Relaxed surfaces of PbGe6Ir8Sr2ThSi2 (P4mm)

Miller indices refer to the conventional cell with roughly a = 4.2 Å, c = 20.6 Å. A slab's termination, or an adsorbate's site, needn't be the most stable one. Unless it was free, the lattice is the bulk crystal's, which may come from another functional.

A (001) slab (12 Ge, 16 Ir, 2 Pb, 4 Si, 4 Sr and 2 Th atoms), relaxed in r2SCAN with the first 22 atoms held:
40
Lattice="5.973 0 0 0 5.973 0 0 0 36.2911" pbc="T T F"
Sr 2.986 0 13.003
Sr 0 2.986 13.003
Ge 0 0 14.417
Ge 2.986 2.986 14.417
Ir 1.493 1.493 15.709
Ir 4.48 1.493 15.709
Ir 1.493 4.48 15.709
Ir 4.48 4.48 15.709
Ge 2.986 0 17.037
Ge 0 2.986 17.037
Th 0 0 18.311
Th 2.986 2.986 18.311
Ir 2.986 0 19.512
Ir 0 2.986 19.512
Si 1.493 1.493 20.691
Si 4.48 1.493 20.691
Si 1.493 4.48 20.691
Si 4.48 4.48 20.691
Ir 0 0 21.914
Ir 2.986 2.986 21.914
Sr 2.986 0 23.239
Sr 0 2.986 23.239
Pb 0 0 8.008
Ge 2.986 0 9.03
Ge 0 2.986 9.03
Ir 1.479 1.479 10.325
Ir 4.494 1.479 10.325
Ir 1.479 4.494 10.325
Ir 4.494 4.494 10.325
Ge 0 0 11.632
Ge 2.986 2.986 11.554
Ge 0 0 24.498
Ge 2.986 2.986 24.472
Ir 1.498 1.498 25.842
Ir 4.475 1.498 25.842
Ir 1.498 4.475 25.842
Ir 4.475 4.475 25.842
Ge 2.986 0 27.106
Ge 0 2.986 27.106
Pb 2.986 2.986 28.123

A (101) slab (18 Ge, 24 Ir, 3 Pb, 6 Si, 6 Sr and 3 Th atoms), relaxed in r2SCAN with the first 24 atoms held:
60
Lattice="4.2235 0 0 0 21.0982 0 0 0 28.498" pbc="T T F"
Ge 0 5.727 11.948
Ir 2.112 6.993 12.207
Ir 0 17.327 12.163
Ge 2.112 18.547 12.412
Th 0 9.542 12.728
Ge 2.112 0.051 12.944
Ir 0 1.299 13.199
Si 2.112 11.874 13.204
Ir 0 13.073 13.449
Sr 2.112 3.919 13.734
Ge 0 15.594 13.964
Ir 2.112 16.905 14.232
Ir 0 6.571 14.276
Ge 2.112 7.871 14.541
Pb 0 19.507 14.763
Ir 2.112 10.296 15.037
Ir 2.112 0.877 15.268
Si 0 11.451 15.273
Ge 0 2.133 15.524
Sr 2.112 13.948 15.783
Ge 0 4.882 16.086
Ir 2.112 6.148 16.345
Ir 0 16.482 16.301
Ge 2.112 17.701 16.55
Ge 0 7.304 7.541
Ir 2.112 8.135 8.273
Ge 2.112 1.936 8.379
Th 0 10.264 8.677
Si 2.112 12.867 9.081
Ir 0 2.173 9.228
Sr 2.112 4.996 9.315
Ir 0 13.948 9.254
Ge 0 16.419 9.766
Ir 0 7.539 10.189
Ir 2.112 17.548 10.249
Pb 0 20.765 10.436
Ge 2.112 8.776 10.573
Ir 2.112 11.214 10.855
Si 0 12.425 11.079
Ir 2.112 1.804 11.161
Ge 0 3.071 11.468
Sr 2.112 14.81 11.62
Th 0 8.597 16.924
Ge 2.112 20.22 17.002
Ir 0 0.398 17.267
Si 2.112 11.049 17.342
Ir 0 12.268 17.599
Sr 2.112 3.056 18.127
Ge 0 14.788 18.088
Ir 0 6.001 18.22
Ir 2.112 16.089 18.341
Ge 2.112 6.971 18.862
Ir 2.112 9.502 19.169
Si 0 10.607 19.305
Ir 2.112 20.854 19.26
Ge 0 0.861 19.725
Pb 0 18.996 19.916
Sr 2.112 13.141 19.972
Ir 0 16.112 20.156
Ge 2.112 16.265 21.038

A (112) slab (24 Ge, 32 Ir, 4 Pb, 8 Si, 8 Sr and 4 Th atoms), relaxed in r2SCAN with the first 36 atoms held:
80
Lattice="5.973 0 0 0 21.5168 0 0 0 28.17" pbc="T T F"
Ir 2.986 9.682 11.786
Ge 0 20.323 11.753
Ir 1.493 16.161 12.104
Ir 4.48 16.161 12.104
Ir 1.493 5.614 12.165
Ir 4.48 5.614 12.165
Ge 2.986 1.262 12.462
Ir 0 11.989 12.453
Sr 0 2.6 12.849
Sr 2.986 13.262 12.821
Ge 2.986 3.958 13.241
Ge 0 14.462 13.168
Si 1.493 10.4 13.548
Si 4.48 10.4 13.548
Ir 1.493 21.133 13.541
Ir 4.48 21.133 13.541
Ge 2.986 16.943 13.884
Ge 0 6.475 13.968
Th 2.986 7.699 14.322
Pb 0 18.298 14.276
Ge 2.986 19.494 14.622
Ir 0 8.853 14.656
Ir 1.493 4.785 15.034
Ir 4.48 4.785 15.034
Ir 1.493 15.332 14.974
Ir 4.48 15.332 14.974
Ge 0 0.433 15.331
Ir 2.986 11.16 15.322
Sr 2.986 1.771 15.718
Sr 0 12.433 15.69
Ge 2.986 13.633 16.037
Ge 0 3.129 16.11
Si 1.493 9.571 16.417
Si 4.48 9.571 16.417
Ir 1.493 20.304 16.41
Ir 4.48 20.304 16.41
Pb 0 17.683 7.467
Si 1.792 11.847 8.004
Si 4.181 11.847 8.004
Ge 0 8.146 8.152
Th 2.986 9.166 8.728
Ir 0 10.576 8.744
Ir 1.445 6.669 9.419
Ir 4.528 6.669 9.419
Ge 0 1.734 9.518
Ir 1.68 17.309 9.533
Ir 4.293 17.309 9.533
Sr 0 14.331 9.586
Pb 2.986 19.8 9.563
Ir 2.986 12.927 9.703
Sr 2.986 3.46 9.786
Ge 0 4.862 10.319
Ge 2.986 15.352 10.267
Ir 1.54 0.389 10.728
Ir 4.433 0.389 10.728
Si 1.447 11.267 10.651
Si 4.526 11.267 10.651
Ge 0 17.892 11.134
Ge 2.986 7.298 11.197
Th 0 8.486 11.401
Ge 0 16.024 16.847
Ge 2.986 5.574 16.91
Th 0 6.775 17.089
Pb 2.986 17.211 17.172
Ir 2.986 7.989 17.346
Ge 0 18.541 17.411
Ir 1.49 3.864 17.793
Ir 4.483 3.864 17.793
Ir 1.488 14.376 17.871
Ir 4.485 14.376 17.871
Ir 0 10.293 18.037
Ge 2.986 21.102 18.248
Sr 2.986 11.456 18.672
Ge 0 12.691 18.808
Sr 0 0.965 18.865
Ge 2.986 2.425 18.976
Ir 1.365 19.49 19.119
Ir 4.608 19.49 19.119
Ge 2.986 15.199 19.589
Ge 2.986 18.094 20.214

A (001) slab (6 Ge, 8 Ir, 1 Pb, 2 Si, 2 Sr and 1 Th atoms), relaxed in r2SCAN with the first 10 atoms held:
20
Lattice="4.2235 0 0 0 4.2235 0 0 0 35.0464" pbc="T T F"
Ge 0 0 13.172
Ir 2.112 0 14.464
Ir 0 2.112 14.464
Ge 2.112 2.112 15.792
Th 0 0 17.066
Ir 2.112 2.112 18.267
Si 2.112 0 19.446
Si 0 2.112 19.446
Ir 0 0 20.669
Sr 2.112 2.112 21.994
Ge 2.112 2.112 7.959
Ir 2.112 0 9.211
Ir 0 2.112 9.211
Ge 0 0 10.425
Sr 2.112 2.112 11.793
Ge 0 0 23.239
Ir 2.112 0 24.633
Ir 0 2.112 24.633
Ge 2.112 2.112 25.964
Pb 0 0 26.912

A (100) slab (18 Ge, 24 Ir, 3 Pb, 6 Si, 6 Sr and 3 Th atoms), relaxed in r2SCAN with the first 20 atoms held:
60
Lattice="4.2235 0 0 0 20.6711 0 0 0 26.1788" pbc="T T F"
Pb 0 0.102 12.034
Ir 2.112 2.621 12.034
Ge 0 3.903 12.034
Ge 0 6.709 12.034
Ir 2.112 8.001 12.034
Th 0 10.602 12.034
Si 2.112 12.982 12.034
Ir 0 14.206 12.034
Ge 0 16.779 12.034
Ir 2.112 18.117 12.034
Ge 2.112 1.346 14.145
Ir 0 2.621 14.145
Sr 2.112 5.295 14.145
Ir 0 8.001 14.145
Ge 2.112 9.328 14.145
Ir 2.112 11.804 14.145
Si 0 12.982 14.145
Sr 2.112 15.531 14.145
Ir 0 18.117 14.145
Ge 2.112 19.362 14.145
Pb 0 1.169 6.881
Ge 0 7.175 7.471
Ge 0 3.916 7.726
Si 2.112 13.079 7.788
Ir 0 14.173 7.752
Ge 0 16.693 7.776
Ir 2.112 2.751 7.973
Ir 2.112 8.155 7.992
Th 0 10.393 7.956
Ir 2.112 17.862 8.017
Sr 2.112 5.397 9.728
Ir 2.112 11.82 9.849
Si 0 13.06 9.845
Ge 2.112 19.372 9.847
Ge 2.112 1.326 9.891
Sr 2.112 15.507 9.905
Ir 0 18.106 9.95
Ir 0 2.616 9.956
Ir 0 8.109 9.961
Ge 2.112 9.382 10.066
Ge 0 4.006 16.179
Ge 0 6.669 16.189
Ir 2.112 7.962 16.185
Ge 0 16.736 16.185
Ir 2.112 18.06 16.205
Ir 2.112 2.687 16.267
Th 0 10.491 16.324
Si 2.112 12.962 16.278
Ir 0 14.201 16.274
Pb 0 0.518 16.701
Ir 0 18.43 17.942
Ir 0 8.181 18.073
Ir 0 2.846 18.276
Si 0 12.907 18.276
Ir 2.112 11.789 18.369
Sr 2.112 15.56 18.409
Ge 2.112 9.241 18.548
Sr 2.112 5.639 18.553
Ge 2.112 18.882 18.748
Ge 2.112 2.471 19.069

A (113) slab (24 Ge, 32 Ir, 4 Pb, 8 Si, 8 Sr and 4 Th atoms), relaxed in r2SCAN with the first 32 atoms held:
80
Lattice="5.973 0 0 2.9865 22.5292 0 0 0 26.8036" pbc="T T F"
Ir 1.493 4.372 11.392
Ir 4.48 4.372 11.392
Ir 2.986 8.455 11.535
Sr 5.973 1.295 11.686
Ge 5.973 16.577 11.8
Ir 4.48 20.777 11.993
Ir 7.466 20.777 11.993
Ge 2.986 2.592 12.249
Pb 2.986 17.872 12.361
Ir 5.973 10.659 12.49
Ir 4.48 14.841 12.675
Ir 7.466 14.841 12.675
Ge 5.973 19.014 12.856
Sr 2.986 11.874 13.017
Ge 5.973 4.996 13.29
Si 1.493 8.943 13.373
Si 4.48 8.943 13.373
Ge 5.973 13.02 13.513
Th 2.986 6.165 13.797
Ge 2.986 21.359 13.873
Ir 1.493 3.184 14.132
Ir 4.48 3.184 14.132
Ir 5.973 7.267 14.275
Sr 2.986 0.107 14.426
Ge 2.986 15.389 14.54
Ir 4.48 19.589 14.733
Ir 7.466 19.589 14.733
Ge 5.973 1.405 14.989
Pb 5.973 16.684 15.101
Ir 2.986 9.471 15.23
Ir 4.48 13.654 15.415
Ir 7.466 13.654 15.415
Ge 5.973 7.456 7.638
Ge 5.973 1.131 8.407
Th 2.986 8.486 8.499
Sr 2.986 2.646 8.757
Ir 1.436 5.854 8.789
Ir 4.537 5.854 8.789
Ir 5.973 9.61 8.817
Ge 2.986 17.751 8.986
Pb 5.973 19.443 9.392
Ir 4.52 22.124 9.394
Ir 7.426 22.124 9.394
Ge 5.973 3.906 9.461
Sr 5.973 13.238 9.863
Ir 2.986 11.702 9.962
Ge 2.986 20.302 10.025
Ir 4.41 16.169 10.093
Ir 7.536 16.169 10.093
Ge 2.986 6.174 10.633
Si 1.4 10.181 10.629
Si 4.573 10.181 10.629
Ge 2.986 14.24 10.716
Th 5.973 7.316 10.962
Ge 2.986 0.102 11.238
Ge 2.986 17.752 15.459
Sr 5.973 10.722 15.728
Ge 2.986 3.759 16.106
Si 1.501 7.75 16.144
Si 4.472 7.75 16.144
Ge 2.986 11.784 16.156
Th 5.973 4.734 16.484
Ir 1.503 1.905 16.747
Ir 4.47 1.905 16.747
Ge 5.973 20.026 16.668
Ir 2.986 6.043 17.18
Ir 4.494 18.122 17.273
Ir 7.452 18.122 17.273
Ge 5.973 14.178 17.357
Sr 2.986 21.319 17.391
Ge 2.986 0.329 17.77
Ir 5.973 8.488 17.931
Ir 4.352 12.47 18.021
Ir 7.594 12.47 18.021
Ge 5.973 16.578 18.419
Pb 2.986 15.864 18.455
Si 1.201 6.578 18.579
Si 4.772 6.578 18.579
Sr 2.986 9.496 18.701
Ge 5.973 10.889 18.844

A (111) slab (24 Ge, 32 Ir, 4 Pb, 8 Si, 8 Sr and 4 Th atoms), relaxed in r2SCAN with the first 33 atoms held:
80
Lattice="5.973 0 0 2.9865 20.8858 0 0 0 28.3879" pbc="T T F"
Ir 4.48 17.717 11.864
Ir 7.466 17.717 11.864
Ge 5.973 8.805 12.085
Th 2.986 10.066 12.267
Ir 5.973 11.255 12.439
Ir 1.493 1.953 12.604
Ir 4.48 1.953 12.604
Ir 2.986 13.633 12.783
Sr 5.973 14.944 12.972
Ge 2.986 16.18 13.151
Ir 1.493 7.278 13.373
Ir 4.48 7.278 13.373
Ge 5.973 18.736 13.52
Pb 2.986 20.132 13.722
Ge 2.986 0.478 13.9
Si 4.48 12.208 14.086
Si 7.466 12.208 14.086
Ge 5.973 3.009 14.265
Sr 2.986 4.386 14.464
Ge 5.973 5.786 14.666
Ir 4.48 17.29 14.82
Ir 7.466 17.29 14.82
Ge 2.986 8.378 15.041
Th 5.973 9.639 15.223
Ir 2.986 10.828 15.395
Ir 1.493 1.526 15.56
Ir 4.48 1.526 15.56
Ir 5.973 13.206 15.738
Sr 2.986 14.517 15.928
Ge 5.973 15.753 16.106
Ir 1.493 6.851 16.329
Ir 4.48 6.851 16.329
Ge 2.986 18.309 16.476
Pb 2.986 18.441 7.056
Pb 2.986 0.072 8.87
Ge 2.986 9.338 8.951
Ir 4.701 18.359 9.128
Ir 7.245 18.359 9.128
Th 5.973 10.516 9.499
Ir 2.986 11.723 9.479
Sr 2.986 15.477 9.669
Ir 1.36 2.112 9.831
Ir 4.613 2.112 9.831
Ir 5.973 13.957 10.063
Ge 5.973 16.505 10.174
Ir 1.571 8.051 10.442
Ir 4.402 8.051 10.442
Ge 2.986 19.177 10.578
Ge 5.973 0.671 11.103
Sr 5.973 4.941 11.096
Si 4.378 12.684 11.114
Si 7.568 12.684 11.114
Ge 2.986 3.342 11.153
Ge 2.986 6.357 11.612
Pb 5.973 19.795 16.815
Ge 5.973 0.086 16.963
Si 4.478 11.795 17.082
Si 7.467 11.795 17.082
Ge 2.986 2.583 17.211
Sr 5.973 3.962 17.376
Ge 2.986 5.271 17.539
Ir 4.5 16.859 17.765
Ir 7.446 16.859 17.765
Ge 5.973 7.923 18.066
Th 2.986 8.902 18.21
Ir 5.973 10.401 18.507
Ir 1.488 1.204 18.583
Ir 4.485 1.204 18.583
Ir 2.986 12.95 18.701
Ge 2.986 15.418 18.925
Ir 1.507 6.284 19.128
Ir 4.466 6.284 19.128
Sr 5.973 14.088 19.094
Ge 5.973 17.882 19.366
Si 1.773 11.243 19.735
Si 4.2 11.243 19.735
Ge 5.973 20.73 19.936
Ge 5.973 2.116 20.264
Sr 2.986 3.6 20.507
Ge 5.973 5.032 20.49

A (201) slab (30 Ge, 40 Ir, 5 Pb, 10 Si, 10 Sr and 5 Th atoms), relaxed in r2SCAN with the first 36 atoms held:
100
Lattice="4.2235 0 0 0 41.5574 0 0 0 26.1241" pbc="T T F"
Sr 2.112 15.236 11.223
Ge 0 37.257 11.35
Ir 0 17.809 11.486
Ir 2.112 38.587 11.486
Ge 2.112 19.047 11.612
Pb 0 41.229 11.756
Ge 2.112 21.689 11.882
Ir 2.112 2.178 12.012
Ir 0 22.957 12.012
Ge 0 3.453 12.142
Sr 2.112 25.617 12.283
Ge 0 6.245 12.427
Ir 2.112 7.53 12.558
Ir 0 28.309 12.558
Ge 2.112 29.63 12.693
Th 0 10.118 12.823
Ir 2.112 32.092 12.945
Si 2.112 12.486 13.065
Si 0 33.265 13.065
Ir 0 13.703 13.189
Sr 2.112 35.8 13.324
Ge 0 16.263 13.451
Ir 2.112 17.594 13.587
Ir 0 38.373 13.587
Ge 2.112 39.611 13.713
Pb 0 20.236 13.856
Ge 2.112 0.696 13.983
Ir 0 1.963 14.112
Ir 2.112 22.742 14.112
Ge 0 24.017 14.243
Sr 2.112 4.624 14.384
Ge 0 26.809 14.528
Ir 0 7.316 14.659
Ir 2.112 28.094 14.659
Ge 2.112 8.636 14.794
Th 0 30.682 14.924
Ge 0 3.488 7.519
Ge 0 7.395 7.905
Sr 2.112 26.456 8.123
Ir 2.112 2.883 8.2
Ge 2.112 29.988 8.281
Ir 2.112 8.313 8.544
Ir 0 28.901 8.644
Th 0 10.466 8.711
Ir 2.112 32.516 8.739
Si 2.112 13.059 8.82
Ir 0 14.16 8.876
Si 0 33.634 8.938
Pb 0 21.642 9.006
Sr 2.112 36.438 9.007
Ge 2.112 39.964 9.146
Ge 0 16.649 9.219
Ir 2.112 17.819 9.572
Ge 2.112 1.053 9.736
Ir 0 39.026 9.715
Sr 2.112 5.266 9.883
Ge 0 24.462 9.935
Ir 0 2.341 9.962
Ir 2.112 23.289 10.044
Ge 0 27.211 10.377
Ir 0 7.915 10.509
Ir 2.112 28.487 10.529
Th 0 31.031 10.637
Ge 2.112 9.164 10.772
Ir 2.112 11.622 10.798
Si 0 12.866 10.862
Si 2.112 33.482 10.931
Ir 0 34.713 11.05
Ir 2.112 11.057 15.125
Si 2.112 33.043 15.184
Si 0 12.326 15.253
Ir 0 34.251 15.296
Sr 2.112 14.77 15.438
Ge 0 36.78 15.497
Ir 0 17.376 15.658
Ir 2.112 38.144 15.701
Ge 2.112 18.668 15.868
Ir 0 22.341 15.965
Ir 2.112 1.886 16.113
Ge 0 3.115 16.345
Pb 0 40.358 16.258
Ge 2.112 21.389 16.456
Sr 2.112 25.021 16.542
Ir 0 28.101 16.545
Ir 2.112 7.123 16.622
Th 0 9.441 16.892
Ge 0 6.062 16.977
Ge 2.112 29.171 17.006
Ir 2.112 31.674 17.152
Si 0 32.778 17.185
Si 2.112 12.082 17.317
Ir 0 13.166 17.468
Ge 0 15.698 17.614
Ir 2.112 17.024 17.607
Sr 2.112 35.291 17.628
Ir 0 37.964 17.639
Ir 0 1.101 17.711
Ge 2.112 0.758 18.53
Ge 2.112 38.319 18.489
Pb 0 18.147 19.05

A (102) slab (18 Ge, 24 Ir, 3 Pb, 6 Si, 6 Sr and 3 Th atoms), relaxed in r2SCAN with the first 28 atoms held:
60
Lattice="4.2235 0 0 0 22.3304 0 0 0 27.841" pbc="T T F"
Ge 0 15.533 11.693
Ge 2.112 21.18 11.72
Ge 0 4.613 11.793
Ir 2.112 10.128 11.766
Ir 0 0.029 12.202
Si 0 11.219 12.212
Ir 2.112 16.771 12.199
Ir 2.112 5.809 12.282
Sr 2.112 2.505 13.213
Sr 2.112 13.578 13.176
Pb 0 19.229 13.204
Th 0 8.217 13.266
Ir 0 5.01 14.237
Si 2.112 10.42 14.166
Ir 0 15.972 14.154
Ir 2.112 21.561 14.157
Ge 0 0.417 14.642
Ir 0 11.552 14.629
Ge 2.112 17.124 14.625
Ge 2.112 6.239 14.739
Ge 0 13.935 15.603
Ge 2.112 19.583 15.629
Ge 0 3.015 15.703
Ir 2.112 8.53 15.675
Si 0 9.621 16.121
Ir 2.112 15.173 16.109
Ir 0 20.762 16.111
Ir 2.112 4.211 16.192
Ge 2.112 1.581 7.598
Ge 0 6.973 7.737
Ir 0 1.668 8.471
Ir 2.112 7.677 8.609
Sr 2.112 4.405 9.059
Sr 2.112 15.411 9.331
Pb 0 21.312 9.252
Th 0 9.67 9.403
Ir 2.112 0.924 10.287
Si 2.112 12.117 10.285
Ir 0 6.706 10.381
Ge 2.112 18.759 10.412
Ir 0 13.167 10.633
Ir 0 17.699 10.61
Ge 0 2.101 10.847
Ge 2.112 7.832 10.989
Sr 2.112 11.997 17.105
Th 0 6.49 17.166
Sr 2.112 1.021 17.456
Ir 0 3.759 18.016
Ir 0 14.392 17.984
Ir 2.112 20.078 17.967
Si 2.112 8.826 18.056
Ir 0 9.973 18.535
Ge 2.112 15.588 18.518
Ge 0 21.147 18.572
Pb 0 18.288 18.758
Ge 2.112 4.511 18.865
Ir 2.112 6.954 19.526
Ge 0 12.34 19.497
Ir 2.112 13.533 19.722
Si 0 8.02 19.813

A (113) slab (24 Ge, 32 Ir, 4 Pb, 8 Si, 8 Sr and 4 Th atoms), relaxed in r2SCAN with the first 30 atoms held:
80
Lattice="5.973 0 0 2.9865 22.5292 0 0 0 26.468" pbc="T T F"
Sr 5.973 15.437 11.206
Ge 2.986 8.559 11.479
Si 4.48 12.506 11.562
Si 7.466 12.506 11.562
Ge 2.986 16.583 11.702
Th 5.973 9.728 11.986
Ge 2.986 2.393 12.062
Ir 1.493 6.747 12.321
Ir 4.48 6.747 12.321
Ir 2.986 10.83 12.464
Sr 5.973 3.67 12.615
Ge 5.973 18.952 12.729
Ir 1.493 0.623 12.922
Ir 4.48 0.623 12.922
Ge 2.986 4.968 13.178
Pb 2.986 20.247 13.29
Ir 5.973 13.034 13.419
Ir 4.48 17.217 13.604
Ir 7.466 17.217 13.604
Ge 5.973 21.389 13.785
Sr 2.986 14.25 13.946
Ge 5.973 7.371 14.219
Si 4.48 11.318 14.303
Si 7.466 11.318 14.303
Ge 5.973 15.396 14.442
Th 2.986 8.54 14.726
Ge 5.973 1.206 14.802
Ir 1.493 5.559 15.062
Ir 4.48 5.559 15.062
Ir 5.973 9.642 15.204
Pb 2.986 20.439 6.543
Sr 2.986 16.821 8.087
Ge 2.986 1.625 8.306
Ir 5.973 15.093 8.429
Ir 4.718 19.593 8.407
Ir 7.228 19.593 8.407
Ge 5.973 9.902 8.695
Si 4.208 13.658 8.801
Si 7.738 13.658 8.801
Ge 5.973 17.521 8.944
Ge 5.973 3.596 9.162
Th 2.986 10.866 9.335
Ir 5.973 12.213 9.564
Sr 2.986 5.098 9.681
Ir 1.418 8.217 9.7
Ir 4.555 8.217 9.7
Ge 2.986 20.172 10.006
Ir 1.474 1.974 10.17
Ir 4.499 1.974 10.17
Pb 5.973 21.682 10.324
Ge 5.973 6.301 10.393
Ir 2.986 14.251 10.799
Ir 4.476 18.368 10.878
Ir 7.47 18.368 10.878
Ge 5.973 0.151 10.972
Sr 2.986 2.482 15.342
Ge 2.986 17.772 15.486
Ir 4.496 22.017 15.653
Ir 7.45 22.017 15.653
Ge 5.973 3.692 15.811
Ir 2.986 11.918 16.22
Ir 4.467 16.017 16.301
Ir 7.479 16.017 16.301
Ge 2.986 20.136 16.403
Si 1.586 10.143 16.945
Si 4.387 10.143 16.945
Sr 5.973 13.067 16.869
Ge 2.986 6.074 17.024
Ge 2.986 14.291 17.112
Th 5.973 7.176 17.303
Ge 2.986 0.065 17.585
Ir 1.45 4.272 17.626
Ir 4.523 4.272 17.626
Ir 2.986 8.413 17.667
Ge 5.973 16.861 17.904
Ir 4.278 20.975 18.224
Ir 7.668 20.975 18.224
Sr 5.973 1.338 18.428
Ge 2.986 2.744 18.647
Pb 5.973 19.329 19.541
